Relaxed surfaces of BaK2Ga4Si8Te24 (P422)

Miller indices refer to the conventional cell with roughly a = 8.4 Å, c = 19.6 Å. A slab's termination, or an adsorbate's site, needn't be the most stable one. Unless it was free, the lattice is the bulk crystal's, which may come from another functional.

A (110) slab (2 Ba, 8 Ga, 4 K, 16 Si and 48 Te atoms), relaxed in r2SCAN+rVV10 with the first 15 atoms held:
78
Lattice="11.879 0 0 0 19.6832 0 0 0 27.679" pbc="T T F"
Te 2.963 4.907 12.802
Te 8.909 8.105 12.847
Te 2.97 11.578 12.847
Te 8.916 14.776 12.802
Te 9.002 1.71 12.859
Te 2.877 17.973 12.859
Ba 5.939 0 13.839
K 0 9.842 13.839
K 5.939 9.842 13.839
Te 2.877 1.71 14.82
Te 2.97 8.105 14.832
Te 8.909 11.578 14.832
Te 9.002 17.973 14.82
Te 8.916 4.907 14.877
Te 2.963 14.776 14.877
Ba 0 0 8.432
Te 8.887 1.718 8.902
Te 8.922 8.073 8.876
Te 2.957 11.61 8.876
Te 2.992 17.965 8.902
Te 3.003 4.92 8.96
Te 8.876 14.763 8.96
Te 4.977 1.7 10.713
Te 4.947 8.126 10.749
Te 6.932 11.557 10.749
Te 6.902 17.983 10.713
Si 8.921 6.568 10.842
Te 0.993 8.123 10.757
Ga 8.909 9.82 10.794
Ga 2.97 9.863 10.794
Te 10.886 11.56 10.757
Si 2.958 13.115 10.842
Ga 3.004 0.001 10.909
Ga 8.875 -0.001 10.909
Si 3.031 3.326 10.874
Si 8.939 3.327 10.903
Te 6.997 4.905 10.86
Te 10.864 4.926 10.911
Si 2.971 6.592 10.886
Si 8.908 13.091 10.886
Te 1.015 14.757 10.911
Te 4.882 14.778 10.86
Si 2.94 16.357 10.903
Si 8.848 16.358 10.874
Te 1.03 1.748 11.101
Te 10.849 17.935 11.101
Te 10.905 1.717 16.843
Si 8.928 3.224 16.78
Si 3.014 3.257 16.823
Te 1.068 4.899 16.796
Te 4.934 4.923 16.796
Si 2.987 6.5 16.79
Si 8.898 6.487 16.815
Te 6.937 8.099 16.831
Te 10.87 8.087 16.838
Ga 2.971 9.844 16.783
Ga 8.908 9.839 16.783
Te 1.009 11.596 16.838
Te 4.942 11.584 16.831
Si 2.981 13.196 16.815
Si 8.892 13.184 16.79
Te 6.945 14.76 16.796
Te 10.811 14.784 16.796
Si 8.865 16.426 16.823
Si 2.951 16.459 16.78
Te 0.974 17.966 16.843
Ga 2.911 0.021 16.877
Te 6.931 1.684 16.905
Te 4.948 17.999 16.905
Ga 8.968 19.662 16.877
Te 8.889 4.876 18.719
Te 2.99 14.807 18.719
Te 2.998 1.758 18.797
Te 2.975 8.113 18.787
Te 8.904 11.57 18.787
Te 8.881 17.926 18.797
K 0 9.842 19.621
K 5.939 9.842 19.625

A (110) slab (4 Ba, 16 Ga, 8 K, 32 Si and 96 Te atoms), relaxed in r2SCAN+rVV10:
156
Lattice="19.6832 0 0 0 23.758 0 0 0 27.679" pbc="T T F"
K 9.963 17.563 8.023
K 9.881 0.14 8.068
Ba 19.663 0.05 8.554
Te 11.539 20.79 8.838
Te 1.689 3.02 8.942
Te 8.079 3.032 8.862
Te 4.934 8.816 8.945
Te 11.698 8.855 8.928
Te 8.057 14.784 8.93
Te 1.822 14.957 8.93
Te 18.007 20.758 8.913
Te 14.809 2.978 9.002
Te 17.872 8.839 8.957
Te 14.78 14.915 8.953
Te 4.851 20.797 8.999
Te 11.57 5.012 10.636
Te 17.963 5.039 10.716
Te 8.146 6.9 10.747
Te 8.141 10.84 10.686
Te 1.768 10.891 10.678
Te 11.594 12.847 10.667
Te 17.955 12.87 10.694
Te 1.708 18.742 10.731
Te 14.761 18.818 10.747
Si 6.537 2.991 10.849
Ga 9.839 3.08 10.809
Te 4.926 4.941 10.815
Te 1.691 6.945 10.792
Ga 9.886 8.887 10.786
Ga 19.672 9.008 10.812
Ga 0.034 14.762 10.793
Te 18.001 16.831 10.787
Te 8.095 18.79 10.78
Ga 9.818 20.763 10.843
Si 13.151 20.759 10.813
Te 14.756 22.706 10.839
Te 4.896 1.06 10.912
Te 11.582 1.053 10.895
Si 3.314 3.02 10.918
Si 13.12 3.063 10.884
Si 3.299 8.924 10.855
Si 6.577 8.872 10.854
Si 6.537 14.85 10.943
Ga 9.841 14.755 10.851
Si 13.166 14.799 10.869
Si 16.432 14.832 10.867
Si 3.282 14.858 10.942
Te 11.576 16.791 10.906
Si 6.526 20.765 10.88
Si 16.364 20.76 10.864
Te 8.085 22.751 10.851
Si 16.37 3.087 10.96
Ga 19.67 3.094 10.971
Si 13.147 8.903 10.953
Si 16.421 8.907 10.98
Te 14.777 10.825 11.026
Te 4.923 12.931 10.963
Ga 0 20.699 10.96
Si 3.282 20.703 10.964
Te 4.932 16.79 11.078
Te 17.934 1.076 11.218
Te 14.789 6.979 11.154
Te 1.725 22.706 11.221
Te 8.129 2.978 12.818
Te 4.937 8.915 12.78
Te 14.787 14.828 12.797
Te 11.569 20.778 12.796
Te 1.732 2.973 12.903
Te 14.716 3.072 12.856
Te 11.519 8.906 12.881
Te 18.05 9.128 12.912
Te 1.667 14.669 12.889
Te 8.166 14.827 12.881
Te 4.951 20.722 12.854
Te 17.912 20.789 12.874
K 9.842 0.027 13.839
K 9.842 5.992 13.839
Ba 0 6.146 13.839
K 9.842 11.826 13.839
Ba 0 17.634 13.839
K 9.842 17.77 13.839
Te 17.951 2.973 14.776
Te 4.967 3.072 14.823
Te 8.165 8.906 14.797
Te 1.633 9.128 14.767
Te 18.016 14.669 14.79
Te 11.517 14.827 14.798
Te 14.732 20.722 14.825
Te 1.772 20.789 14.805
Te 11.555 2.978 14.861
Te 14.746 8.915 14.899
Te 4.896 14.828 14.882
Te 8.114 20.778 14.883
Te 1.749 1.076 16.461
Te 4.894 6.979 16.525
Te 17.958 22.706 16.458
Te 14.751 16.79 16.601
Ga 0.013 3.094 16.708
Si 3.313 3.087 16.719
Si 3.262 8.907 16.698
Si 6.536 8.903 16.726
Te 4.906 10.825 16.653
Te 14.76 12.931 16.716
Si 13.146 14.85 16.736
Si 16.401 14.858 16.737
Ga 0 20.699 16.719
Si 16.401 20.703 16.715
Te 8.101 1.053 16.784
Te 14.787 1.06 16.767
Si 13.146 2.991 16.83
Si 16.37 3.02 16.761
Si 6.563 3.063 16.795
Si 13.106 8.872 16.825
Si 16.384 8.924 16.824
Si 3.251 14.832 16.812
Si 6.518 14.799 16.81
Ga 9.842 14.755 16.828
Te 8.107 16.791 16.773
Si 3.32 20.76 16.815
Ga 9.865 20.763 16.836
Si 13.158 20.765 16.799
Te 4.927 22.706 16.84
Te 11.598 22.751 16.828
Ga 9.844 3.08 16.87
Te 14.758 4.941 16.864
Te 11.537 6.9 16.932
Te 17.992 6.945 16.887
Ga 9.798 8.887 16.893
Ga 0.011 9.008 16.867
Ga 19.65 14.762 16.886
Te 1.682 16.831 16.892
Te 17.975 18.742 16.948
Te 4.923 18.818 16.932
Te 11.589 18.79 16.899
Si 6.532 20.759 16.866
Te 1.721 5.039 16.963
Te 8.113 5.012 17.043
Te 11.543 10.84 16.993
Te 17.916 10.891 17.001
Te 8.089 12.847 17.012
Te 1.728 12.87 16.985
Te 4.874 2.978 18.677
Te 17.994 3.02 18.737
Te 1.811 8.839 18.722
Te 14.75 8.816 18.734
Te 11.626 14.784 18.749
Te 4.903 14.915 18.726
Te 17.862 14.957 18.749
Te 14.833 20.797 18.68
Te 11.604 3.032 18.817
Te 7.986 8.855 18.751
Te 1.676 20.758 18.766
Te 8.144 20.79 18.841
Ba 0.02 0.05 19.125
K 9.803 0.14 19.611
K 9.72 17.563 19.656
